Relaxed point defects in Zr3Pd4 (R-3)

Each is one defect in a periodic cell, named by the atoms that it adds and removes. Nearby atoms may have rearranged, and its site needn't be the most stable one. Unless it was free, the lattice is the bulk crystal's, which may come from another functional.

One interstitial H atom (HPd8Zr6), relaxed in r2SCAN with the lattice free:
15
Lattice="0.0054 -0.0114 5.5721 6.2786 -3.6776 9.3007 6.2553 3.6683 -9.2883" pbc="T T T"
Pd 6.282 3.576 -6.47
Pd 6.229 3.603 -3.674
Zr 4.606 1.739 -2.455
Pd 4.227 1.311 0.226
Zr 7.076 1.265 0.591
Zr 2.425 -0.464 1.258
Pd 9.481 0.555 1.573
Pd 5.248 -0.661 2.069
Pd 7.262 0.668 3.458
Pd 3.025 -0.589 3.939
Zr 10.071 0.418 4.332
Zr 5.473 -1.282 4.9
Pd 8.276 -1.31 5.338
H 4.099 -1.781 6.514
Zr 7.859 -1.806 8.037
